Relaxed structures from a DFT study of Al(C2H5)(acac) adsorbed on Al/Rh-terminated RhAl(110)

They can include metastable forms and reference structures, such as a clean host or a free molecule. Learned potentials proposed many of the starting structures, and made any amorphous part.

A slab (Al57C7H12O2Rh56), relaxed in rev-vdW-DF2 with the first 56 atoms held:
134
Lattice="14.6469 0 0 -4.8823 12.0831 0 0 0 25" pbc="T T F"
Al 3.662 0 6
Al 10.985 0 6
Rh 1.221 0.863 6
Rh 8.544 0.863 6
Al 6.103 1.726 6
Al 13.426 1.726 6
Rh 3.662 2.589 6
Rh 10.985 2.589 6
Al 1.221 3.452 6
Al 8.544 3.452 6
Rh -1.221 4.315 6
Rh 6.103 4.315 6
Al 3.662 5.178 6
Al 10.985 5.178 6
Rh 1.221 6.042 6
Rh 8.544 6.042 6
Al -1.221 6.905 6
Al 6.103 6.905 6
Rh 3.662 7.768 6
Rh 10.985 7.768 6
Al 1.221 8.631 6
Al 8.544 8.631 6
Rh -1.221 9.494 6
Rh 6.103 9.494 6
Al -3.662 10.357 6
Al 3.662 10.357 6
Rh 1.221 11.22 6
Rh 8.544 11.22 6
Al 0 0 8.114
Al 7.323 0 8.114
Rh 4.882 0.863 8.114
Rh 12.206 0.863 8.114
Al 2.441 1.726 8.114
Al 9.765 1.726 8.114
Rh 0 2.589 8.114
Rh 7.323 2.589 8.114
Al 4.882 3.452 8.114
Al 12.206 3.452 8.114
Rh 2.441 4.315 8.114
Rh 9.765 4.315 8.114
Al 0 5.178 8.114
Al 7.323 5.178 8.114
Rh -2.441 6.042 8.114
Rh 4.882 6.042 8.114
Al 2.441 6.905 8.114
Al 9.765 6.905 8.114
Rh 0 7.768 8.114
Rh 7.323 7.768 8.114
Al -2.441 8.631 8.114
Al 4.882 8.631 8.114
Rh 2.441 9.494 8.114
Rh 9.765 9.494 8.114
Al 0 10.357 8.114
Al 7.323 10.357 8.114
Rh -2.441 11.22 8.114
Rh 4.882 11.22 8.114
Al 10.982 0.02 10.224
Rh 1.227 0.855 10.179
Rh 8.535 0.858 10.165
Al 6.1 1.717 10.233
Al 13.435 1.74 10.221
Rh 3.659 2.583 10.178
Rh 10.981 2.599 10.162
Al 8.545 3.441 10.231
Al 1.225 3.453 10.236
Rh -1.211 4.32 10.177
Rh 6.099 4.31 10.174
Al 3.657 5.175 10.235
Al 10.992 5.176 10.233
Rh 1.224 6.045 10.183
Rh 8.537 6.055 10.171
Al -1.221 6.909 10.233
Al 6.1 6.901 10.249
Rh 3.676 7.771 10.204
Rh 10.977 7.792 10.188
Al 1.221 8.629 10.243
Rh -1.226 9.492 10.189
Rh 6.117 9.472 10.241
Al 3.654 10.349 10.232
Rh 1.215 11.215 10.184
Rh 8.553 11.21 10.197
Al -1.225 12.074 10.241
Al 8.54 8.624 10.281
Al -3.671 10.345 10.274
Rh 4.88 0.848 12.242
Rh 12.206 0.956 12.206
Rh 0.011 2.593 12.238
Rh 7.313 2.568 12.237
Rh 2.441 4.31 12.244
Rh 9.778 4.282 12.235
Rh -2.418 6.04 12.238
Rh 4.875 6.016 12.232
Rh -0.009 7.763 12.245
Rh 2.448 9.492 12.245
Al 7.32 10.496 12.312
Rh -2.45 11.208 12.264
Rh 4.856 11.265 12.255
Al 0.022 0.009 12.368
Al 2.443 1.728 12.419
Al 9.746 1.717 12.438
Al 4.877 3.426 12.404
Al 12.216 3.486 12.429
Al 7.355 5.091 12.364
Al 0.013 5.173 12.43
Al 9.829 6.819 12.364
Al 2.436 6.903 12.404
Rh 7.385 7.587 12.39
Al -2.461 8.626 12.441
Rh 9.677 9.402 12.4
Al 0.007 10.346 12.415
Al 2.442 12.079 12.45
Al 4.88 8.658 12.557
O 7.519 10.552 14.175
C 8.554 9.557 14.339
O 5.513 8.758 14.392
C 6.584 7.83 14.459
C 7.958 8.213 14.469
Al 5.673 10.63 14.533
H 5.255 6.14 14.752
H 8.627 7.472 14.918
C 6.148 6.6 15.214
H 6.945 5.845 15.263
H 9.94 10.934 15.279
C 9.492 9.95 15.465
H 10.303 9.217 15.572
H 5.869 6.896 16.242
C 5.231 11.265 16.338
H 8.928 9.996 16.417
H 4.151 11.484 16.387
H 10.623 0.15 16.491
H 5.089 9.309 17.321
H 6.704 10.034 17.415
C 5.625 10.264 17.436
H 5.4 10.644 18.446

A slab (Al57C7H12O2Rh56), relaxed in rev-vdW-DF2 with the first 56 atoms held:
134
Lattice="14.6469 0 0 -4.8823 12.0831 0 0 0 25" pbc="T T F"
Al 3.662 0 6
Al 10.985 0 6
Rh 1.221 0.863 6
Rh 8.544 0.863 6
Al 6.103 1.726 6
Al 13.426 1.726 6
Rh 3.662 2.589 6
Rh 10.985 2.589 6
Al 1.221 3.452 6
Al 8.544 3.452 6
Rh -1.221 4.315 6
Rh 6.103 4.315 6
Al 3.662 5.178 6
Al 10.985 5.178 6
Rh 1.221 6.042 6
Rh 8.544 6.042 6
Al -1.221 6.905 6
Al 6.103 6.905 6
Rh 3.662 7.768 6
Rh 10.985 7.768 6
Al 1.221 8.631 6
Al 8.544 8.631 6
Rh -1.221 9.494 6
Rh 6.103 9.494 6
Al -3.662 10.357 6
Al 3.662 10.357 6
Rh 1.221 11.22 6
Rh 8.544 11.22 6
Al 0 0 8.114
Al 7.323 0 8.114
Rh 4.882 0.863 8.114
Rh 12.206 0.863 8.114
Al 2.441 1.726 8.114
Al 9.765 1.726 8.114
Rh 0 2.589 8.114
Rh 7.323 2.589 8.114
Al 4.882 3.452 8.114
Al 12.206 3.452 8.114
Rh 2.441 4.315 8.114
Rh 9.765 4.315 8.114
Al 0 5.178 8.114
Al 7.323 5.178 8.114
Rh -2.441 6.042 8.114
Rh 4.882 6.042 8.114
Al 2.441 6.905 8.114
Al 9.765 6.905 8.114
Rh 0 7.768 8.114
Rh 7.323 7.768 8.114
Al -2.441 8.631 8.114
Al 4.882 8.631 8.114
Rh 2.441 9.494 8.114
Rh 9.765 9.494 8.114
Al 0 10.357 8.114
Al 7.323 10.357 8.114
Rh -2.441 11.22 8.114
Rh 4.882 11.22 8.114
Al 10.982 0.011 10.232
Rh 1.22 0.856 10.184
Rh 8.535 0.871 10.176
Al 6.101 1.73 10.241
Al 13.426 1.72 10.235
Rh 3.663 2.587 10.184
Rh 10.983 2.588 10.162
Al 1.222 3.446 10.241
Al 8.534 3.45 10.23
Rh -1.204 4.299 10.169
Rh 6.11 4.328 10.201
Al 3.661 5.175 10.235
Al 11.005 5.168 10.223
Rh 1.227 6.041 10.18
Rh 8.526 6.064 10.239
Al -1.205 6.902 10.22
Al 6.098 6.905 10.249
Rh 3.656 7.774 10.179
Rh 10.98 7.779 10.196
Al 1.216 8.634 10.234
Rh -1.227 9.499 10.179
Rh 6.112 9.484 10.174
Al 3.654 10.37 10.233
Rh 1.21 11.223 10.181
Rh 8.564 11.2 10.185
Al -1.231 12.081 10.24
Al 8.536 8.63 10.281
Al -3.677 10.352 10.273
Rh 4.868 0.859 12.243
Rh 12.208 0.88 12.237
Rh -0.004 2.578 12.246
Rh 7.322 2.597 12.245
Rh 2.444 4.311 12.245
Rh 9.797 4.278 12.25
Rh -2.352 6.007 12.205
Rh 4.859 6.044 12.232
Rh 0.001 7.771 12.238
Rh 2.419 9.508 12.241
Rh 4.858 11.257 12.234
Al 9.893 6.856 12.306
Rh -2.458 11.216 12.263
Al 7.313 0.013 12.418
Al 2.427 1.73 12.418
Al 9.775 1.739 12.448
Al 4.886 3.449 12.405
Al 12.204 3.444 12.439
Al 0.032 5.156 12.429
Al 2.423 6.911 12.409
Rh 7.176 7.881 12.394
Al -2.429 8.648 12.368
Al 4.814 8.697 12.367
Rh 9.649 9.446 12.399
Al -0.011 10.355 12.42
Al 7.263 10.444 12.363
Al 9.748 12.067 12.443
Al 7.351 5.17 12.566
O 10.022 7.029 14.165
C 9.43 8.337 14.338
O 7.667 5.732 14.41
Al 9.482 5.266 14.529
C 7.146 7.052 14.464
C 7.964 8.221 14.468
H 5.112 6.359 14.774
H 7.489 9.1 14.916
C 5.844 7.054 15.226
H 5.395 8.057 15.268
H -3.458 9.176 15.285
C 10.113 9.078 15.472
H 11.792 3.399 15.649
H 9.691 10.085 15.591
H 12.206 5.076 16.042
C 11.561 4.231 16.335
C 10.071 4.602 16.282
H 6.037 6.702 16.256
H 9.97 8.518 16.417
H 9.447 3.735 16.559
H 9.845 5.392 17.023
H 11.875 3.915 17.343

A slab (Al57C7H12O2Rh56), relaxed in rev-vdW-DF2 with the first 56 atoms held:
134
Lattice="14.6469 0 0 -4.8823 12.0831 0 0 0 25" pbc="T T F"
Al 3.662 0 6
Al 10.985 0 6
Rh 1.221 0.863 6
Rh 8.544 0.863 6
Al 6.103 1.726 6
Al 13.426 1.726 6
Rh 3.662 2.589 6
Rh 10.985 2.589 6
Al 1.221 3.452 6
Al 8.544 3.452 6
Rh -1.221 4.315 6
Rh 6.103 4.315 6
Al 3.662 5.178 6
Al 10.985 5.178 6
Rh 1.221 6.042 6
Rh 8.544 6.042 6
Al -1.221 6.905 6
Al 6.103 6.905 6
Rh 3.662 7.768 6
Rh 10.985 7.768 6
Al 1.221 8.631 6
Al 8.544 8.631 6
Rh -1.221 9.494 6
Rh 6.103 9.494 6
Al -3.662 10.357 6
Al 3.662 10.357 6
Rh 1.221 11.22 6
Rh 8.544 11.22 6
Al 0 0 8.114
Al 7.323 0 8.114
Rh 4.882 0.863 8.114
Rh 12.206 0.863 8.114
Al 2.441 1.726 8.114
Al 9.765 1.726 8.114
Rh 0 2.589 8.114
Rh 7.323 2.589 8.114
Al 4.882 3.452 8.114
Al 12.206 3.452 8.114
Rh 2.441 4.315 8.114
Rh 9.765 4.315 8.114
Al 0 5.178 8.114
Al 7.323 5.178 8.114
Rh -2.441 6.042 8.114
Rh 4.882 6.042 8.114
Al 2.441 6.905 8.114
Al 9.765 6.905 8.114
Rh 0 7.768 8.114
Rh 7.323 7.768 8.114
Al -2.441 8.631 8.114
Al 4.882 8.631 8.114
Rh 2.441 9.494 8.114
Rh 9.765 9.494 8.114
Al 0 10.357 8.114
Al 7.323 10.357 8.114
Rh -2.441 11.22 8.114
Rh 4.882 11.22 8.114
Al 10.982 0.02 10.224
Rh 1.227 0.855 10.179
Rh 8.535 0.858 10.165
Al 6.1 1.717 10.233
Al 13.435 1.74 10.221
Rh 3.66 2.583 10.178
Rh 10.981 2.599 10.162
Al 8.545 3.441 10.231
Al 1.225 3.453 10.236
Rh -1.211 4.32 10.177
Rh 6.099 4.311 10.174
Al 3.657 5.176 10.235
Al 10.992 5.176 10.233
Rh 1.224 6.045 10.183
Rh 8.537 6.055 10.172
Al -1.221 6.909 10.233
Al 6.1 6.901 10.249
Rh 3.676 7.771 10.203
Rh 10.976 7.792 10.188
Al 1.221 8.629 10.243
Rh -1.226 9.493 10.189
Rh 6.118 9.471 10.241
Al 3.654 10.349 10.231
Rh 1.215 11.215 10.184
Rh 8.553 11.211 10.197
Al -1.225 12.074 10.241
Al 8.54 8.624 10.28
Al -3.671 10.345 10.274
Rh 4.881 0.848 12.242
Rh 12.206 0.956 12.206
Rh 0.011 2.593 12.238
Rh 7.313 2.568 12.237
Rh 2.441 4.31 12.244
Rh 9.778 4.282 12.235
Rh -2.418 6.04 12.238
Rh 4.875 6.016 12.232
Rh -0.009 7.763 12.245
Rh 2.448 9.492 12.245
Al 7.321 10.496 12.315
Rh -2.45 11.208 12.264
Rh 4.856 11.263 12.253
Al 0.022 0.009 12.368
Al 2.443 1.728 12.419
Al 9.746 1.716 12.437
Al 4.877 3.426 12.404
Al 12.216 3.487 12.429
Al 7.355 5.091 12.364
Al 0.013 5.173 12.43
Al 9.829 6.819 12.364
Al 2.436 6.903 12.404
Rh 7.383 7.589 12.391
Al -2.461 8.626 12.441
Rh 9.675 9.402 12.399
Al 0.007 10.346 12.415
Al 2.443 12.079 12.45
Al 4.881 8.658 12.559
O 7.519 10.553 14.18
C 8.555 9.557 14.34
O 5.514 8.759 14.398
C 6.585 7.831 14.461
C 7.958 8.214 14.469
Al 5.672 10.63 14.532
H 5.256 6.14 14.755
H 8.628 7.473 14.918
C 6.15 6.6 15.216
H 6.947 5.845 15.264
H 9.941 10.934 15.277
C 9.499 9.947 15.461
H 10.315 9.217 15.556
H 5.873 6.896 16.244
C 5.188 11.281 16.32
H 10.397 0.249 16.41
H 8.944 9.983 16.418
H 4.085 11.305 16.383
H 5.443 9.382 17.392
H 6.873 10.43 17.443
C 5.772 10.431 17.459
H 5.467 10.802 18.451

A slab (Al57C7H12O2Rh56), relaxed in rev-vdW-DF2 with the first 56 atoms held:
134
Lattice="14.6469 0 0 -4.8823 12.0831 0 0 0 25" pbc="T T F"
Al 3.662 0 6
Al 10.985 0 6
Rh 1.221 0.863 6
Rh 8.544 0.863 6
Al 6.103 1.726 6
Al 13.426 1.726 6
Rh 3.662 2.589 6
Rh 10.985 2.589 6
Al 1.221 3.452 6
Al 8.544 3.452 6
Rh -1.221 4.315 6
Rh 6.103 4.315 6
Al 3.662 5.178 6
Al 10.985 5.178 6
Rh 1.221 6.042 6
Rh 8.544 6.042 6
Al -1.221 6.905 6
Al 6.103 6.905 6
Rh 3.662 7.768 6
Rh 10.985 7.768 6
Al 1.221 8.631 6
Al 8.544 8.631 6
Rh -1.221 9.494 6
Rh 6.103 9.494 6
Al -3.662 10.357 6
Al 3.662 10.357 6
Rh 1.221 11.22 6
Rh 8.544 11.22 6
Al 0 0 8.114
Al 7.323 0 8.114
Rh 4.882 0.863 8.114
Rh 12.206 0.863 8.114
Al 2.441 1.726 8.114
Al 9.765 1.726 8.114
Rh 0 2.589 8.114
Rh 7.323 2.589 8.114
Al 4.882 3.452 8.114
Al 12.206 3.452 8.114
Rh 2.441 4.315 8.114
Rh 9.765 4.315 8.114
Al 0 5.178 8.114
Al 7.323 5.178 8.114
Rh -2.441 6.042 8.114
Rh 4.882 6.042 8.114
Al 2.441 6.905 8.114
Al 9.765 6.905 8.114
Rh 0 7.768 8.114
Rh 7.323 7.768 8.114
Al -2.441 8.631 8.114
Al 4.882 8.631 8.114
Rh 2.441 9.494 8.114
Rh 9.765 9.494 8.114
Al 0 10.357 8.114
Al 7.323 10.357 8.114
Rh -2.441 11.22 8.114
Rh 4.882 11.22 8.114
Rh 1.226 0.852 10.196
Rh 8.55 0.857 10.179
Al 6.108 1.726 10.249
Al 13.411 1.728 10.22
Rh 3.679 2.567 10.24
Rh 10.979 2.59 10.18
Al 1.2 3.462 10.222
Al 8.545 3.455 10.235
Rh -1.237 4.332 10.168
Rh 6.096 4.302 10.201
Al 3.672 5.182 10.229
Al 10.983 5.185 10.241
Rh 1.222 6.043 10.162
Rh 8.543 6.044 10.184
Al -1.22 6.911 10.235
Al 6.105 6.901 10.242
Rh 3.671 7.76 10.176
Rh 10.986 7.775 10.185
Al 1.224 8.619 10.232
Al 8.555 8.633 10.24
Rh -1.241 9.514 10.186
Rh 6.114 9.491 10.181
Al 3.669 10.344 10.233
Rh 1.212 11.23 10.173
Rh 8.551 11.215 10.179
Al 6.107 12.08 10.234
Al 3.67 0.001 10.281
Al -3.647 10.362 10.274
Rh 12.205 0.86 12.238
Rh -0.089 2.623 12.204
Rh 7.347 2.586 12.231
Rh 9.761 4.32 12.245
Rh 2.408 4.352 12.246
Rh 4.883 6.035 12.245
Rh -2.437 6.054 12.247
Rh -0.002 7.752 12.237
Rh 7.338 7.772 12.244
Rh 2.466 9.456 12.235
Rh 4.904 11.206 12.241
Al 2.311 1.774 12.311
Rh 9.782 9.498 12.263
Rh 5.031 0.749 12.392
Al 9.783 1.719 12.409
Al 12.173 3.475 12.427
Al 0.001 5.188 12.435
Al 7.319 5.182 12.405
Al 9.779 6.901 12.418
Al -2.424 8.648 12.443
Al 4.892 8.617 12.419
Al 0.06 10.27 12.364
Al 7.334 10.358 12.421
Rh -2.325 11.272 12.4
Al 2.51 12.016 12.367
Al 9.753 12.066 12.37
Al 2.431 6.891 12.45
Al 4.854 3.463 12.56
O 2.187 1.607 14.176
C 2.781 0.299 14.341
O 4.543 2.904 14.399
C 4.247 0.416 14.469
C 5.065 1.585 14.459
Al 2.724 3.371 14.525
H 7.1 2.279 14.759
H -0.158 11.621 14.918
C 6.369 1.588 15.218
H 6.817 0.585 15.267
H -3.857 11.535 15.287
C -2.781 11.636 15.473
H -2.356 10.629 15.588
H 1.835 6.19 15.691
H 6.179 1.948 16.245
H 3.488 5.895 16.25
C 2.205 4.11 16.271
H 2.244 0.108 16.42
H 1.14 3.866 16.434
C 2.434 5.621 16.42
H 2.767 3.557 17.047
H 2.159 5.985 17.423
